Relaxed point defects in Pt2Ge3 (Pnma)

Each is one defect in a periodic cell, named by the atoms that it adds and removes. Nearby atoms may have rearranged, and its site needn't be the most stable one. Unless it was free, the lattice is the bulk crystal's, which may come from another functional.

One interstitial S atom (Ge48Pt32S), relaxed in r2SCAN with the lattice free:
81
Lattice="-16.5477 -6.9693 -0.0269 -16.5578 -13.9386 -6.2257 -33.0954 -27.8773 -0.0539" pbc="T T T"
Ge -42.719 -32.234 -5.908
Ge -42.416 -35.715 -5.816
Ge -42.416 -28.754 -5.816
Ge -26.181 -18.296 -5.846
Ge -47.919 -35.704 -5.705
Ge -31.172 -25.265 -5.654
Ge -31.372 -21.796 -5.678
Ge -47.58 -39.204 -5.543
Ge -54.305 -42.664 -5.333
Ge -53.981 -39.204 -5.292
Ge -37.758 -28.775 -5.306
Ge -37.464 -25.265 -5.27
Pt -60.741 -44.268 -4.987
Pt -49.499 -37.569 -5.044
Pt -44.197 -34.131 -4.987
Pt -44.197 -30.338 -4.987
Pt -32.993 -26.865 -4.981
Pt -32.993 -23.665 -4.981
Pt -16.403 -12.961 -4.991
Pt -27.645 -20.201 -4.933
Pt -52.519 -37.286 -4.498
Pt -35.998 -27.258 -4.519
Pt -19.451 -16.303 -4.492
Pt -41.276 -33.836 -4.412
Pt -41.276 -30.633 -4.412
Pt -24.727 -19.911 -4.353
Pt -24.727 -16.68 -4.353
Pt -19.423 -13.244 -4.444
Ge -45.918 -35.71 -4.175
Ge -45.621 -32.234 -4.168
Ge -29.37 -21.79 -4.148
Ge -29.049 -18.296 -4.059
Ge -34.717 -25.265 -3.915
Ge -39.472 -32.234 -3.728
Ge -39.69 -28.772 -3.749
Ge -22.922 -18.296 -3.676
Ge -23.142 -14.789 -3.722
Ge -50.982 -39.204 -3.642
Ge -50.67 -35.738 -3.65
Ge -17.575 -14.793 -3.596
Ge -48.412 -33.95 -2.787
Ge -31.865 -23.549 -2.76
Ge -31.918 -19.989 -2.745
Ge -15.37 -9.634 -2.718
Ge -43.206 -34.041 -2.633
Ge -43.206 -30.428 -2.633
Ge -26.669 -20.083 -2.565
Ge -26.669 -16.509 -2.565
Ge -36.966 -30.477 -2.189
Ge -37.081 -27.187 -2.239
Ge -20.534 -16.374 -2.212
Ge -20.418 -13.084 -2.162
Pt -41.561 -32.234 -1.947
Pt -41.482 -28.74 -1.928
Pt -30.007 -25.265 -1.857
Pt -30.317 -21.787 -1.857
Pt -24.988 -18.296 -1.919
Pt -24.934 -14.821 -1.901
Pt -13.69 -11.326 -1.794
Pt -13.77 -7.836 -1.83
S -34.775 -25.265 -1.567
Pt -38.687 -28.851 -1.391
Pt -22.139 -14.71 -1.364
Pt -49.721 -35.754 -1.33
Pt -33.174 -21.746 -1.303
Pt -21.937 -18.296 -1.337
Pt -16.728 -11.326 -1.271
Pt -5.434 -4.357 -1.309
Pt -32.58 -25.265 -1.154
Ge -45.158 -34.059 -1.067
Ge -28.61 -23.44 -1.04
Ge -28.677 -20.084 -1.03
Ge -12.13 -9.538 -1.003
Ge -35.127 -27.406 -0.601
Ge -35.127 -23.124 -0.601
Ge -18.405 -13.077 -0.63
Ge -18.405 -9.576 -0.63
Ge -40.273 -30.573 -0.462
Ge -40.194 -26.955 -0.491
Ge -23.646 -16.606 -0.464
Ge -7.178 -6.018 -0.408
